Relaxed structures: amorphous Ge21Se68Te11

A learned potential made each cell by melting and quenching, and DFT then relaxed it at 0 K.

A cell of the glass, with its volume free (Ge21Se68Te11), relaxed in r2SCAN+rVV10:
100
Lattice="14.556 0 0 0 14.556 0 0 0 14.556" pbc="T T T"
Ge 0.026 13.707 0.214
Se 1.26 1.193 0.361
Se 6.762 8.169 0.552
Se 10.347 8.859 0.554
Se 2.502 4.876 1.115
Se 9.149 5.198 1.343
Te 11.655 5.236 1.258
Se 8.968 13.995 1.783
Ge 0.441 7.57 1.908
Se 0.321 5.208 2.121
Te 8.099 9.763 2.067
Se 10.554 12.272 2.096
Se 3.47 3.086 2.208
Se 1.876 10.528 2.289
Se 14.42 12.873 2.427
Se 6.941 2.581 2.64
Se 2.559 8.289 2.695
Se 10.193 1.194 2.85
Se 13.765 2.154 2.87
Se 13.084 8.544 2.894
Se 5.48 10.071 2.946
Se 5.526 6.253 3.375
Se 5.388 12.341 3.482
Ge 5.233 3.908 3.621
Se 9.416 8.17 3.697
Ge 0.147 0.215 3.881
Ge 8.443 1.874 4.339
Se 2.443 0.516 4.455
Se 12.212 2.873 4.573
Se 12.569 5.187 4.892
Se 1.924 5.963 5.221
Se 13.726 8.598 5.177
Se 1.392 11.268 5.508
Ge 5.315 6.096 5.741
Se 7.448 0.253 5.757
Se 12.353 10.415 5.768
Se 4.917 12.442 5.792
Se 13.39 14.353 5.821
Ge 8.566 8.301 5.899
Se 7.471 10.418 5.93
Ge 2.686 13.219 5.912
Se 9.294 3.317 6.037
Se 5.079 3.724 5.981
Se 1.339 3.969 6.345
Ge 13.936 12.101 6.394
Se 3.415 7.192 6.671
Se 10.247 12.646 6.695
Ge 13.738 4.802 6.943
Se 7.392 6.468 6.855
Se 10.512 8.386 7.272
Ge 8.687 1.429 7.415
Ge 8.467 11.498 7.815
Se 12.272 3.254 8.048
Se 4.297 0.832 8.192
Se 13.984 6.795 8.206
Se 2.575 13.726 8.23
Te 10.696 14.5 8.323
Te 5.496 9.051 8.376
Se 3.154 10.009 8.372
Se 10.017 6.528 8.679
Se 14.063 12.42 8.801
Se 6.88 12.96 8.837
Se 0.777 2.242 9.207
Te 7.039 2.078 9.379
Se 3.996 4.367 9.667
Ge 12.172 6.338 9.667
Se 14.458 10.305 9.657
Ge 3.093 2.173 9.763
Se 9.014 10.247 9.757
Se 7.994 4.383 9.863
Se 12.16 9.792 10.211
Se 12.285 4.046 10.285
Se 3.174 11.03 10.477
Se 5.51 7.877 10.699
Ge 7.898 12.061 10.841
Te 14.198 0.811 11.014
Se 1.818 7.355 10.977
Se 12.422 7.874 11.49
Ge 3.515 8.919 11.525
Ge 2.976 5.346 11.588
Se 3.437 1.222 11.913
Se 9.114 13.825 11.888
Ge 8.305 4.345 12.236
Se 9.036 6.596 12.255
Se 0.993 4.311 12.444
Se 6.468 10.966 12.382
Te 6.901 0.219 12.645
Ge 1.309 1.949 12.655
Se 9.765 2.65 13.226
Se 0.983 12.08 13.268
Te 12.015 3.725 13.442
Se 6.28 3.765 13.431
Te 4.832 5.837 13.472
Se 3.774 9.346 13.846
Se 12.424 14.202 13.889
Se 0.102 8.301 14.218
Te 11.492 11.85 14.314
Te 6.316 12.657 14.316
Ge 8.868 7.138 14.55
Ge 1.607 10.135 14.515

A cell of the glass, with its volume free (Ge21Se68Te11), relaxed in r2SCAN+rVV10:
100
Lattice="14.838 0 0 0 14.838 0 0 0 14.838" pbc="T T T"
Se 5.541 2.099 0.032
Se 7.409 4.783 0.032
Se 3.994 9.644 0.284
Ge 1.468 5.798 0.432
Se 11.086 3.917 0.844
Se 3.516 4.68 0.793
Se 8.537 14.53 0.797
Se 4.408 13.25 0.91
Se 9.494 7.891 0.986
Se 14.73 4.138 1.063
Ge 12.729 11.566 1.287
Se 0.334 14.482 1.286
Se 10.381 11.306 1.444
Se 12.92 13.925 1.622
Ge 13.695 7.934 1.715
Ge 7.868 6.349 1.754
Se 1.209 7.723 1.836
Se 5.879 7.503 2.288
Ge 4.552 5.564 2.762
Se 13.664 10.056 2.846
Ge 10.435 7.334 3.099
Se 12.649 6.487 3.269
Se 5.918 3.731 3.467
Ge 0.726 14.594 3.645
Se 9.007 5.51 3.67
Ge 10.272 11.16 3.83
Se 2.988 11.759 3.865
Se 9.997 0.978 3.997
Se 2.431 1.29 4.327
Se 2.973 6.074 4.44
Se 3.135 8.463 4.538
Se 8.418 12.482 4.483
Se 0.911 12.394 4.579
Se 13.702 0.654 4.814
Se 10.009 8.992 4.755
Se 14.632 4.259 4.978
Se 11.988 12.301 5.014
Ge 10.184 13.824 5.351
Ge 0.579 2.112 5.592
Se 10.255 2.641 5.618
Se 6.709 9.192 5.644
Se 4.45 12.808 5.59
Te 6.365 4.719 5.772
Se 6.791 0.715 5.88
Te 4.326 9.045 6.664
Se 14.785 10.094 6.836
Ge 8.744 1.443 7.021
Se 4.4 3.573 6.957
Se 2.989 13.697 7.065
Ge 14.601 5.147 7.168
Se 12.795 6.688 7.252
Se 1.799 6.313 7.527
Se 9.906 10.336 7.615
Se 10.023 14.367 7.63
Ge 5.8 1.831 7.747
Ge 7.904 9.045 7.692
Se 1.227 2.13 7.892
Se 8.547 6.799 8.137
Ge 14.045 8.392 8.331
Se 13.857 13.655 8.262
Ge 0.328 11.639 8.623
Se 14.232 3.347 8.694
Se 7.804 2.569 8.868
Te 6.164 6.314 8.88
Se 2.649 12.166 8.881
Se 4.657 0.484 9.355
Se 1.055 7.42 9.46
Se 6.491 9.746 9.512
Se 7.405 11.94 9.571
Se 9.652 11.303 9.78
Se 12.721 9.419 9.986
Se 12.97 13.997 10.357
Se 3.306 5.12 10.514
Se 14.674 10.59 10.727
Se 5.134 1.955 11.134
Se 3.066 2.988 11.478
Te 6.588 5.856 11.604
Se 14.551 0.407 11.746
Se 4.361 11.782 11.955
Se 10.35 5.862 12.256
Te 8.503 7.649 12.276
Se 12.967 4.081 12.375
Te 3.66 6.762 12.44
Se 6.982 14.274 12.359
Se 10.3 12.853 12.539
Se 8.982 2.401 12.642
Te 2.004 12.363 12.683
Te 11.176 10.521 12.818
Se 1.141 6.489 13.04
Te 12.91 1.608 13.188
Ge 8.305 12.988 13.844
Ge 9.535 4.318 13.926
Se 13.423 11.109 13.901
Ge 7.508 1.087 13.979
Ge 5.085 11.55 14.208
Te 3.782 0.348 14.269
Te 1.563 10.143 14.345
Se 7.371 10.85 14.282
Se 12.842 7.378 14.389
Ge 12.935 4.959 14.612

A cell of the glass, with its volume free (Ge21Se68Te11), relaxed in r2SCAN+rVV10:
100
Lattice="14.7103 0 0 0 14.7103 0 0 0 14.7103" pbc="T T T"
Se 6.98 6.758 0.016
Se 14.547 3.011 0.169
Se 9.374 7.198 0.23
Se 3.861 6.817 0.35
Ge 3.074 9.074 0.669
Ge 10.206 5.033 0.825
Te 12.12 9.096 0.838
Se 2.032 3.706 0.907
Te 14.176 0.712 1.153
Se 5.153 10.058 1.242
Se 11.495 13.013 1.536
Se 8.352 10.949 1.773
Se 8.57 3.629 1.902
Se 2.749 13.956 2.02
Ge 10.701 10.865 2.136
Se 5.066 13.699 2.07
Se 11.993 5.256 2.395
Te 6.021 1.266 2.594
Se 1.631 9.276 2.558
Te 0.568 5.714 2.818
Ge 12.025 7.556 2.948
Se 9.966 2.141 3.098
Se 13.238 12.96 3.122
Se 2.945 10.714 3.872
Se 13.589 2.037 3.954
Se 1.953 12.835 3.966
Se 2.696 6.25 4.101
Se 10.135 8.3 4.219
Se 13.965 7.527 4.306
Se 8.805 13.49 4.433
Se 11.015 10.476 4.474
Se 2.806 2.551 4.626
Ge 7.058 0.402 4.785
Se 6.754 10.07 4.782
Te 12.432 14.67 4.856
Se 9.942 5.337 5.196
Te 0.914 1.107 5.43
Ge 9.609 2.973 5.351
Se 6.402 6.023 5.576
Ge 7.341 12.155 5.736
Ge 2.209 4.586 5.765
Se 5.522 13.675 5.916
Se 7.556 2.185 6.273
Te 14.389 4.807 6.323
Se 3.607 8.432 6.378
Ge 8.393 5.983 6.849
Se 5.44 9.812 6.81
Se 11.355 2.412 6.886
Ge 4.827 6.559 7.253
Te 2.528 13.821 7.44
Se 9.113 8.138 7.504
Se 0.92 10.34 7.708
Se 3.396 4.769 7.831
Se 8.504 11.95 7.797
Se 11.934 11.953 7.873
Se 14.615 3.262 8.337
Se 0.184 14.125 8.433
Te 0.273 7.991 8.602
Ge 10.612 3.768 8.747
Se 8.331 4.462 8.693
Ge 14.157 11.867 8.736
Se 3.872 0.72 8.902
Se 11.96 5.737 9.036
Se 11.532 13.92 9.115
Ge 7.632 8.347 9.345
Se 5.738 6.868 9.418
Te 6.935 10.898 9.518
Se 13.908 4.843 10.005
Se 10.967 2.186 10.476
Se 2.955 12.091 10.645
Se 5.486 2.791 10.693
Te 10.671 9.49 10.818
Se 1.383 8.165 10.865
Se 13.758 11.366 11.039
Ge 3.841 14.287 10.985
Se 9.41 11.675 11.294
Ge 12.38 13.293 11.305
Se 8.825 7.858 11.374
Se 6.033 13.895 11.815
Se 2.415 4.806 11.86
Se 13.633 0.442 12.074
Se 14.165 7.447 12.136
Se 5.354 9.159 12.071
Ge 3.762 2.87 12.343
Se 8.297 4.729 12.348
Se 2.537 0.851 12.543
Ge 9.917 3.019 12.456
Ge 3.965 11.079 12.549
Ge 6.861 2.882 12.66
Se 10.777 12.732 12.952
Se 8.494 1.222 13.135
Se 2.022 10.299 13.648
Se 5.222 12.747 13.693
Se 14.666 13.899 13.775
Se 11.563 3.838 13.928
Ge 2.092 5.566 14.082
Ge 6.455 9.041 14.212
Se 8.408 10.403 14.171
Se 5.144 3.17 14.278
Se 0.207 7.06 14.329

A cell of the glass, with its volume free (Ge21Se68Te11), relaxed in r2SCAN+rVV10:
100
Lattice="14.5643 0 0 0 14.5643 0 0 0 14.5643" pbc="T T T"
Se 1.344 8.063 0.071
Se 8.779 8.647 0.215
Ge 11.543 14.034 0.574
Ge 13.395 5.383 0.679
Se 6.503 6.314 0.768
Se 3.182 7.217 1.318
Se 7.567 12.163 1.428
Se 3.157 1.672 1.509
Se 7.341 2.843 1.529
Se 11.707 6.88 1.459
Se 5.457 4.398 1.631
Se 10 5.273 1.642
Te 13.132 10.674 1.642
Se 10.983 11.976 1.652
Se 4.401 12.499 1.919
Se 12.328 1.271 2.012
Ge 2.125 11.879 2.052
Se 0.391 4.931 2.411
Se 8.828 8.791 2.56
Se 6.476 1.072 2.735
Se 0.528 13.509 2.714
Ge 6.864 7.429 2.88
Ge 2.081 0.622 3.34
Ge 3.262 8.371 3.423
Se 5.466 9.246 3.552
Se 1.671 10.148 3.641
Se 12.326 0.277 4.159
Se 7.03 5.599 4.399
Se 1.114 2.441 4.511
Se 3.966 14.353 4.527
Te 13.748 5.146 4.61
Se 11.342 10.053 4.785
Se 10.139 14.44 4.78
Se 13.916 7.679 5.017
Ge 7.047 1.308 5.103
Se 10.516 6 5.147
Se 2.764 6.846 5.223
Se 9.284 2.037 5.428
Se 9.268 10.86 5.485
Se 6.97 13.443 5.522
Ge 11.688 7.928 5.817
Se 8.347 6.538 6.097
Se 5.538 2.5 6.37
Ge 3.131 13.602 6.592
Ge 0.789 1.674 6.709
Se 3.548 11.279 6.722
Se 0.804 13.875 6.899
Te 3.784 7.88 7.318
Se 13.263 2.543 7.43
Se 0.449 10.01 7.492
Se 5.629 6.015 7.598
Te 9.857 11.851 7.803
Te 7.402 13.36 7.989
Se 0.503 6.124 8.075
Te 7.465 3.511 8.179
Se 11.599 8.126 8.205
Se 6.707 9.586 8.201
Se 2.202 2.718 8.322
Ge 13.938 8.146 8.492
Se 4.453 14.227 8.556
Ge 3.917 11.874 8.984
Te 10.893 0.774 9.138
Se 8.798 9.792 9.123
Se 9.718 4.854 9.203
Ge 0.069 3.031 9.348
Ge 0.287 10.808 9.742
Se 13.116 12.442 9.694
Ge 5.48 5.763 9.975
Se 5.282 10.223 9.982
Se 14.297 5.221 10.129
Se 6.045 3.455 10.315
Se 2.13 12.066 10.571
Se 14.399 8.722 10.785
Se 9.852 13.631 10.757
Se 11.839 2.331 10.871
Se 3.343 6.281 10.863
Se 14.083 1.595 11.144
Ge 8.903 5.523 11.24
Se 7.072 7.048 11.235
Ge 11.824 12.56 11.697
Te 3.096 2.453 12.411
Se 7.967 11.847 12.416
Se 10.592 6.658 12.503
Se 10.996 10.533 12.638
Se 4.607 13.419 12.584
Se 8.528 3.676 12.753
Te 4.043 4.984 12.967
Se 13.106 13.751 13.344
Se 0.368 6.186 13.622
Te 13.126 9.602 13.557
Se 5.956 0.39 13.729
Ge 10.3 4.75 13.898
Se 5.156 9.673 13.892
Se 12.422 3.589 13.99
Ge 7.872 13.559 14.077
Ge 4.081 11.765 14.247
Se 9.58 0.589 14.343
Te 1.239 1.992 14.346
Ge 7.334 10.499 14.301
Se 1.739 11.384 14.32

A cell of the glass, with its volume free (Ge21Se68Te11), relaxed in r2SCAN+rVV10:
100
Lattice="14.5854 0 0 0 14.5854 0 0 0 14.5854" pbc="T T T"
Se 5.869 9.364 0.086
Te 12.868 6.934 0.234
Se 10.015 9.046 0.321
Se 6.234 3.882 0.52
Ge 10.514 2.293 0.894
Se 10.044 4.571 1.252
Ge 7.033 1.765 1.374
Ge 12.372 14.052 1.679
Se 5.728 14.382 1.687
Ge 0.851 5.136 1.853
Se 2.443 8.972 2.026
Se 11.095 12.05 1.972
Se 0.01 2.956 2.347
Se 6.526 5.364 2.336
Te 5.908 10.631 2.3
Te 1.075 11.986 2.36
Se 3.051 4.837 2.659
Se 11.187 1.144 2.865
Se 14.405 14.183 2.86
Ge 8.54 4.296 3.071
Se 14.185 6.783 3.143
Se 9.586 7.928 3.441
Se 7.799 2.105 3.557
Te 4.444 8.737 3.635
Se 3.053 0.831 3.692
Ge 1.987 2.961 3.708
Se 12.621 5.18 3.982
Se 8.439 13.457 4.809
Ge 10.865 6.485 4.867
Te 1.046 11.154 4.936
Se 7.764 7.933 4.956
Se 13.556 9.596 5.093
Se 9.494 4.576 5.211
Se 1.924 6.929 5.336
Se 6.661 12.082 5.486
Se 5.16 5.482 5.68
Ge 2.801 1.068 6.05
Se 1.685 3.175 6.068
Ge 7.86 10.053 6.077
Se 10.177 10.468 6.126
Se 12.235 1.493 6.285
Te 12.376 13.572 6.397
Ge 0.256 8.171 6.53
Ge 9.897 12.774 6.582
Se 5.053 0.8 6.702
Se 3.821 7.116 6.836
Se 11.388 7.545 6.955
Se 5.95 3.944 7.183
Se 1.632 13.953 7.259
Se 4.323 10.51 7.421
Se 8.668 1.634 7.57
Se 13.416 6.549 7.556
Se 7.789 5.269 8.083
Se 1.201 9.713 8.093
Te 6.475 9.275 8.164
Ge 12.351 2.143 8.599
Se 8.811 12.588 8.712
Se 13.644 10.366 8.842
Se 11.316 4.272 8.86
Se 4.776 0.882 9.046
Ge 9.066 3.485 8.98
Se 1.861 5.603 9.008
Ge 3.095 13.764 9.141
Ge 9.299 0.192 9.347
Se 0.021 2.224 9.395
Se 3.786 11.515 9.494
Se 8.804 7.506 9.6
Se 11.524 0.51 10.102
Te 0.168 4.451 10.593
Se 2.061 7.344 10.707
Se 5.544 5.119 10.869
Se 9.499 9.395 10.969
Se 7.837 0.768 11.084
Se 12.425 11.984 11.098
Se 1.727 13.898 11.074
Ge 7.117 6.886 11.196
Se 8.716 2.935 11.305
Se 5.548 8.647 11.535
Te 13.809 9.847 11.509
Te 2.795 3.019 11.598
Ge 4.098 6.754 11.807
Se 12.187 6.953 12.349
Se 4.822 1.537 12.365
Se 10.589 11.844 12.554
Se 2.349 9.52 12.745
Ge 10.025 7.984 12.794
Ge 3.332 14.335 12.787
Se 8.443 6.255 13.087
Se 4.34 12.265 13.37
Se 1.481 2.703 13.784
Se 12.441 14.569 13.912
Se 12.427 2.322 14.072
Se 3.831 6.262 14.123
Se 13.783 10.292 14.213
Te 6.57 13.175 14.198
Se 0.697 6.122 14.255
Se 8.748 1.087 14.435
Se 1.897 0.46 14.537
Ge 3.572 8.639 14.528
Ge 11.551 10.862 14.563

A cell of the glass, with its volume free (Ge21Se68Te11), relaxed in r2SCAN+rVV10:
100
Lattice="14.5781 0 0 0 14.5781 0 0 0 14.5781" pbc="T T T"
Ge 7.377 4.061 0.126
Se 9.77 4.143 0.103
Se 2.332 2.745 0.345
Te 11.515 7.558 0.271
Se 12.934 9.663 0.413
Se 3.228 13.469 0.383
Se 2.326 9.817 0.735
Se 9.268 11.347 0.685
Se 6.377 6.128 0.767
Se 14.184 0.036 0.874
Se 0.694 6.54 0.853
Ge 1.869 0.629 1.258
Se 6.548 2.251 1.439
Ge 0.309 8.797 1.54
Ge 2.018 11.927 1.721
Se 10.183 0.524 1.928
Se 14.281 12.514 1.959
Te 10.609 3.064 2.221
Se 6.068 11.283 2.162
Ge 2.191 3.23 2.705
Se 14.442 3.843 2.696
Se 12.177 6.292 3.138
Se 3.741 4.833 3.446
Se 8.467 7.168 3.443
Se 2.517 1.034 3.538
Se 10.657 8.049 3.459
Se 4.182 8.19 3.558
Se 14.085 9.525 3.676
Ge 4.563 10.501 3.843
Se 2.672 11.938 3.986
Ge 7.226 11.911 4.134
Se 9.49 11.072 4.17
Se 7.196 14.278 4.345
Te 7.492 3.427 4.383
Ge 13.675 3.836 4.936
Se 11.916 2.253 5.18
Te 4.894 3.547 5.361
Se 14.551 13.915 5.357
Te 8.671 5.631 5.515
Se 12.747 5.946 5.492
Te 9.449 14.415 5.549
Se 1.403 6.577 5.674
Ge 0.516 8.787 5.719
Se 12.609 12.622 5.672
Ge 3.433 7.853 5.799
Se 5.885 10.874 5.803
Ge 13.634 1.212 6.496
Se 0.644 2.98 6.511
Se 9.612 11.036 6.52
Se 2.44 9.828 6.662
Se 5.388 7.455 7.098
Se 8.963 8.783 7.079
Se 13.15 8.993 7.095
Se 4.051 14.315 7.449
Se 8.901 1.388 7.452
Ge 13.199 11.318 7.587
Se 5.692 2.208 8.273
Se 2.793 4.726 8.286
Se 0.683 12.097 8.407
Se 7.377 12.603 8.543
Se 12.715 0.544 8.603
Se 2.326 0.777 8.681
Ge 4.807 5.865 8.738
Te 9.864 4.487 8.819
Se 12.38 4.823 8.928
Se 6.593 4.265 9.056
Ge 5.13 13.062 9.206
Ge 3.601 2.727 9.314
Te 10.221 8.547 9.353
Se 11.638 11.678 9.378
Se 4.117 10.914 9.488
Te 8.81 14.42 9.526
Se 14.463 7.129 9.802
Se 14.216 1.528 10.09
Se 8.873 6.572 10.076
Se 1.619 8.641 10.279
Ge 0.51 10.791 10.392
Ge 12.811 3.347 10.752
Se 4.8 6.881 10.877
Se 12.809 10.49 11.06
Se 10.717 2.411 11.394
Se 4.841 13.924 11.387
Se 3.538 3.026 11.671
Ge 3.716 11.815 11.661
Te 6.97 10.292 11.837
Ge 14 6.426 12.045
Ge 4.961 4.9 12.187
Se 1.414 12.089 12.158
Se 7.129 3.946 12.35
Se 11.735 7.076 12.338
Se 14.172 4.109 12.53
Se 12.036 1.053 12.934
Se 8.258 0.623 13.033
Se 4.74 10.314 13.168
Se 1.242 7.365 13.258
Te 8.586 9.375 13.781
Se 11.001 12.405 14.035
Ge 10.276 0.084 14.195
Se 4.288 5.64 14.38
Se 6.483 0.403 14.508
